Relaxed structures from a DFT study of SiH3OC(CH3)(CHC(CH3)(O)) adsorbed on Ni(111)

They can include metastable forms and reference structures, such as a clean host or a free molecule. Learned potentials proposed many of the starting structures, and made any amorphous part.

A slab (C5H10Ni64O2Si, net moment 39.5 μB), relaxed in rev-vdW-DF2 with the first 32 atoms held:
82
Lattice="9.8909 0 0 -4.9455 8.5658 0 0 0 27.5" pbc="T T F"
Ni 0 0 6
Ni 2.473 0 6
Ni 4.946 0 6
Ni 7.418 0 6
Ni -1.236 2.141 6
Ni 1.236 2.141 6
Ni 3.709 2.141 6
Ni 6.182 2.141 6
Ni -2.473 4.283 6
Ni 0 4.283 6
Ni 2.473 4.283 6
Ni 4.946 4.283 6
Ni -3.709 6.424 6
Ni -1.236 6.424 6
Ni 1.236 6.424 6
Ni 3.709 6.424 6
Ni 0 1.428 8.019
Ni 2.473 1.428 8.019
Ni 4.946 1.428 8.019
Ni 7.418 1.428 8.019
Ni -1.236 3.569 8.019
Ni 1.236 3.569 8.019
Ni 3.709 3.569 8.019
Ni 6.182 3.569 8.019
Ni -2.473 5.71 8.019
Ni 0 5.71 8.019
Ni 2.473 5.71 8.019
Ni 4.946 5.71 8.019
Ni -3.709 7.852 8.019
Ni -1.236 7.852 8.019
Ni 1.236 7.852 8.019
Ni 3.709 7.852 8.019
Ni 1.241 0.711 10.033
Ni 3.715 0.713 10.03
Ni 6.183 0.711 10.025
Ni 8.658 0.71 10.031
Ni 0.005 2.854 10.031
Ni 2.477 2.852 10.026
Ni 7.421 2.854 10.023
Ni -1.233 4.997 10.026
Ni 1.244 4.996 10.025
Ni -2.469 7.133 10.03
Ni 0.003 7.136 10.028
Ni 2.477 7.132 10.025
Ni 4.95 7.136 10.027
Ni 4.948 2.868 10.057
Ni 3.728 4.986 10.061
Ni 6.172 4.988 10.058
Ni 0.003 0.003 12.033
Ni -1.228 2.137 12.025
Ni 1.235 2.138 12.033
Ni 3.698 2.124 12.017
Ni 6.199 2.116 12.005
Ni -2.442 4.281 12.006
Ni 0.004 4.282 12.03
Ni 2.453 4.277 12.012
Ni -3.7 6.443 12.018
Ni -1.231 6.425 12.03
Ni 1.235 6.425 12.022
Ni 3.704 6.444 12.012
Ni -2.469 8.564 12.033
Ni 0.003 8.561 12.03
Ni 2.476 8.562 12.029
Ni 4.939 4.287 12.197
O 5.236 4.088 14.102
H 2.637 4.674 14.599
H 3.585 6.162 14.601
H 6.7 2.094 14.867
H 7.621 3.583 14.894
C 4.673 4.421 15.182
C 3.413 5.225 15.165
C 7.256 2.768 15.541
H 8.108 2.23 15.975
H 3.038 5.461 16.169
C 5.231 4.028 16.448
C 6.375 3.292 16.618
H 4.679 4.353 17.332
O 6.81 2.968 17.859
Si 6.104 3.347 19.337
H 4.736 2.765 19.418
H 6.038 4.824 19.513
H 7.011 2.728 20.332

A slab (C5H10Ni64O2Si, net moment 37.8 μB), relaxed in rev-vdW-DF2 with the first 32 atoms held:
82
Lattice="9.8909 0 0 -4.9455 8.5658 0 0 0 27.5" pbc="T T F"
Ni 0 0 6
Ni 2.473 0 6
Ni 4.946 0 6
Ni 7.418 0 6
Ni -1.236 2.141 6
Ni 1.236 2.141 6
Ni 3.709 2.141 6
Ni 6.182 2.141 6
Ni -2.473 4.283 6
Ni 0 4.283 6
Ni 2.473 4.283 6
Ni 4.946 4.283 6
Ni -3.709 6.424 6
Ni -1.236 6.424 6
Ni 1.236 6.424 6
Ni 3.709 6.424 6
Ni 0 1.428 8.019
Ni 2.473 1.428 8.019
Ni 4.946 1.428 8.019
Ni 7.418 1.428 8.019
Ni -1.236 3.569 8.019
Ni 1.236 3.569 8.019
Ni 3.709 3.569 8.019
Ni 6.182 3.569 8.019
Ni -2.473 5.71 8.019
Ni 0 5.71 8.019
Ni 2.473 5.71 8.019
Ni 4.946 5.71 8.019
Ni -3.709 7.852 8.019
Ni -1.236 7.852 8.019
Ni 1.236 7.852 8.019
Ni 3.709 7.852 8.019
Ni 1.247 0.719 10.025
Ni 3.715 0.712 10.027
Ni 6.179 0.705 10.045
Ni 8.655 0.713 10.008
Ni 4.938 2.853 10.029
Ni 7.427 2.852 10.003
Ni -1.22 4.99 10.015
Ni 1.246 5 10.031
Ni 3.708 5.001 10.048
Ni 6.188 4.988 10.012
Ni -2.465 7.141 10.022
Ni 4.946 7.122 10.017
Ni 0.029 2.836 10.063
Ni 2.476 2.837 10.084
Ni 2.492 7.14 10.069
Ni 0.016 7.157 10.054
Ni 4.952 8.534 11.941
Ni -1.241 2.172 12.017
Ni 6.207 2.193 11.997
Ni -2.452 4.293 12.011
Ni 0.015 4.281 12.023
Ni 2.458 4.272 12.024
Ni 4.968 4.283 12.014
Ni -3.674 6.386 11.996
Ni -1.222 6.385 12.005
Ni 1.228 6.417 12.041
Ni 7.415 0.018 12.107
Ni 3.75 2.161 12.072
Ni -2.503 8.509 12.068
Ni -0.029 8.555 12.121
Ni 1.206 2.088 12.226
Ni 3.734 6.372 12.172
H 7.375 1.446 12.955
O 4.082 0.982 13.642
H 4.069 6.189 13.719
C 2.858 0.431 13.95
Si 3.475 7.781 13.894
C 1.822 1.474 14.16
C 0.472 1.24 14.48
H 2.218 2.452 14.465
O 4.939 8.547 14.464
H -1.211 7.133 14.589
H 8.483 2.259 14.815
C -2.002 7.828 14.908
H 0.041 3.277 15.039
H -2.953 7.287 14.972
C -0.368 2.268 15.174
H 2.714 7.619 15.172
H -1.744 8.213 15.913
H -0.387 2.025 16.252

A slab (C5H10Ni64O2Si, net moment 37 μB), relaxed in rev-vdW-DF2 with the first 32 atoms held:
82
Lattice="9.8909 0 0 -4.9455 8.5658 0 0 0 27.5" pbc="T T F"
Ni 0 0 6
Ni 2.473 0 6
Ni 4.946 0 6
Ni 7.418 0 6
Ni -1.236 2.141 6
Ni 1.236 2.141 6
Ni 3.709 2.141 6
Ni 6.182 2.141 6
Ni -2.473 4.283 6
Ni 0 4.283 6
Ni 2.473 4.283 6
Ni 4.946 4.283 6
Ni -3.709 6.424 6
Ni -1.236 6.424 6
Ni 1.236 6.424 6
Ni 3.709 6.424 6
Ni 0 1.428 8.019
Ni 2.473 1.428 8.019
Ni 4.946 1.428 8.019
Ni 7.418 1.428 8.019
Ni -1.236 3.569 8.019
Ni 1.236 3.569 8.019
Ni 3.709 3.569 8.019
Ni 6.182 3.569 8.019
Ni -2.473 5.71 8.019
Ni 0 5.71 8.019
Ni 2.473 5.71 8.019
Ni 4.946 5.71 8.019
Ni -3.709 7.852 8.019
Ni -1.236 7.852 8.019
Ni 1.236 7.852 8.019
Ni 3.709 7.852 8.019
Ni 1.235 0.701 10.037
Ni 3.712 0.708 10.021
Ni 6.194 0.72 10.017
Ni 8.676 0.699 10.046
Ni 2.471 2.847 10.038
Ni 4.963 2.859 10.017
Ni 7.43 2.854 10.013
Ni -1.231 4.99 10.019
Ni 1.242 4.989 10.024
Ni 3.717 4.994 10.014
Ni 0.005 7.134 10.017
Ni 2.487 7.136 10.025
Ni 0.015 2.836 10.055
Ni 6.187 5.018 10.065
Ni -2.479 7.14 10.07
Ni 4.962 7.123 10.061
Ni -1.234 2.14 12.038
Ni 3.757 2.136 11.981
Ni -2.431 4.279 12.043
Ni 0.009 4.274 12.018
Ni 2.453 4.276 12.042
Ni -1.2 6.408 12.009
Ni 1.225 6.418 12.014
Ni 3.681 6.397 12.037
Ni 2.449 8.535 12.029
Ni 0.022 8.556 11.999
Ni 2.528 0.03 12.055
Ni 1.246 2.131 12.101
Ni 6.191 2.157 12.077
Ni 4.916 4.262 12.075
Ni 4.894 8.52 12.129
Ni -3.652 6.451 12.269
H 7.393 1.365 12.937
H 3.693 4.952 12.978
O 1.693 0.955 13.67
Si 6.2 3.937 13.846
C 0.542 0.332 14.015
C 5.43 7.437 14.046
C -3.332 6.552 14.268
H 4.476 7.035 14.408
H -0.472 2.139 14.619
H -1.207 6.323 14.567
H -1.743 8.033 14.557
O 6.229 5.316 14.827
C -2.018 7.015 14.85
C -0.348 1.099 14.959
H 6.115 2.925 14.95
H 8.556 0.629 15.054
H 0.134 1.117 15.954
H -2.116 6.967 15.951

A slab (C5H10Ni64O2Si, net moment 37.9 μB), relaxed in rev-vdW-DF2 with the first 32 atoms held:
82
Lattice="9.8909 0 0 -4.9455 8.5658 0 0 0 27.5" pbc="T T F"
Ni 0 0 6
Ni 2.473 0 6
Ni 4.946 0 6
Ni 7.418 0 6
Ni -1.236 2.141 6
Ni 1.236 2.141 6
Ni 3.709 2.141 6
Ni 6.182 2.141 6
Ni -2.473 4.283 6
Ni 0 4.283 6
Ni 2.473 4.283 6
Ni 4.946 4.283 6
Ni -3.709 6.424 6
Ni -1.236 6.424 6
Ni 1.236 6.424 6
Ni 3.709 6.424 6
Ni 0 1.428 8.019
Ni 2.473 1.428 8.019
Ni 4.946 1.428 8.019
Ni 7.418 1.428 8.019
Ni -1.236 3.569 8.019
Ni 1.236 3.569 8.019
Ni 3.709 3.569 8.019
Ni 6.182 3.569 8.019
Ni -2.473 5.71 8.019
Ni 0 5.71 8.019
Ni 2.473 5.71 8.019
Ni 4.946 5.71 8.019
Ni -3.709 7.852 8.019
Ni -1.236 7.852 8.019
Ni 1.236 7.852 8.019
Ni 3.709 7.852 8.019
Ni 1.24 0.708 10.004
Ni 3.711 0.713 10.012
Ni 6.181 0.723 10.016
Ni 8.666 0.714 10.008
Ni 0.005 2.862 10.046
Ni 2.486 2.862 10.031
Ni 4.961 2.855 10.047
Ni 1.243 4.993 10.028
Ni 6.191 4.986 10.031
Ni -2.473 7.127 10.016
Ni 0.01 7.131 10.024
Ni 2.483 7.127 10.023
Ni 7.421 2.839 10.069
Ni -1.217 4.974 10.054
Ni 3.703 5.004 10.083
Ni 4.927 7.123 10.062
Ni 7.408 0.011 11.939
Ni 1.29 2.091 12.002
Ni 3.717 2.122 12.015
Ni -2.457 4.293 12.04
Ni 4.958 4.3 12.024
Ni -3.7 6.412 12.023
Ni -1.258 6.433 12.007
Ni -2.454 8.541 12.01
Ni -4.899 8.553 12.019
Ni -0.029 8.558 11.996
Ni -1.197 2.133 12.109
Ni 2.487 4.236 12.073
Ni 0.023 4.316 12.118
Ni 1.219 6.483 12.068
Ni 6.143 2.147 12.169
Ni 3.696 6.475 12.219
H 0.058 1.457 12.958
O 1.305 4.545 13.64
H 5.809 1.963 13.712
Si 7.488 1.668 13.894
C 1.436 5.882 13.949
C 2.857 6.263 14.164
O 7.419 0.025 14.481
H 3.508 5.431 14.462
C 3.322 7.547 14.498
H -0.617 6.048 14.587
H 0.199 0.1 14.824
C 0.379 6.388 14.908
H 5.305 6.901 15.047
H 0.385 7.482 14.974
H 7.724 2.421 15.166
C 4.636 7.76 15.186
H 0.584 5.969 15.912
H 4.44 7.898 16.265

A slab (C5H10Ni64O2Si, net moment 36.5 μB), relaxed in rev-vdW-DF2 with the first 32 atoms held:
82
Lattice="9.8909 0 0 -4.9455 8.5658 0 0 0 27.5" pbc="T T F"
Ni 0 0 6
Ni 2.473 0 6
Ni 4.946 0 6
Ni 7.418 0 6
Ni -1.236 2.141 6
Ni 1.236 2.141 6
Ni 3.709 2.141 6
Ni 6.182 2.141 6
Ni -2.473 4.283 6
Ni 0 4.283 6
Ni 2.473 4.283 6
Ni 4.946 4.283 6
Ni -3.709 6.424 6
Ni -1.236 6.424 6
Ni 1.236 6.424 6
Ni 3.709 6.424 6
Ni 0 1.428 8.019
Ni 2.473 1.428 8.019
Ni 4.946 1.428 8.019
Ni 7.418 1.428 8.019
Ni -1.236 3.569 8.019
Ni 1.236 3.569 8.019
Ni 3.709 3.569 8.019
Ni 6.182 3.569 8.019
Ni -2.473 5.71 8.019
Ni 0 5.71 8.019
Ni 2.473 5.71 8.019
Ni 4.946 5.71 8.019
Ni -3.709 7.852 8.019
Ni -1.236 7.852 8.019
Ni 1.236 7.852 8.019
Ni 3.709 7.852 8.019
Ni 3.715 0.71 10.014
Ni 6.19 0.705 10.024
Ni 8.665 0.709 10.021
Ni 4.944 2.852 10.025
Ni 7.426 2.851 10.016
Ni -1.225 4.992 10.021
Ni 1.252 4.985 10.036
Ni 3.702 4.981 10.044
Ni 6.184 5.003 10.018
Ni -2.476 7.141 10.017
Ni 0.016 7.131 10.037
Ni 4.949 7.138 10.014
Ni 1.246 0.735 10.065
Ni 2.47 2.841 10.062
Ni 0.019 2.858 10.069
Ni 2.472 7.119 10.054
Ni 9.875 -0.001 12.045
Ni 3.76 2.117 12.039
Ni 6.214 2.135 12.014
Ni 8.64 2.127 12.009
Ni 4.991 4.252 12.029
Ni 7.419 4.274 11.999
Ni -1.26 6.419 11.982
Ni 3.732 6.424 12.037
Ni 0.041 8.56 12.042
Ni 2.485 8.558 12.017
Ni 2.547 4.24 12.13
Ni -0.032 4.316 12.053
Ni -3.694 6.441 12.08
Ni 1.247 6.416 12.098
Ni -2.418 8.545 12.075
Ni 1.203 2.17 12.266
H 4.998 5.648 12.934
H 3.744 0.67 12.982
O 0.808 5.233 13.67
Si -3.696 8.214 13.847
C 2.013 3.148 14.042
C 1.958 4.609 14.016
C 0.883 2.264 14.264
H 2.966 2.743 14.402
H 8.649 2.037 14.562
H -0.705 3.747 14.553
H 2.971 6.415 14.624
O 1.211 1.028 14.824
C -0.431 2.729 14.846
C 2.848 5.374 14.961
H -3.61 7.206 14.954
H 3.836 4.904 15.054
H -0.335 2.681 15.947
H 2.368 5.389 15.957
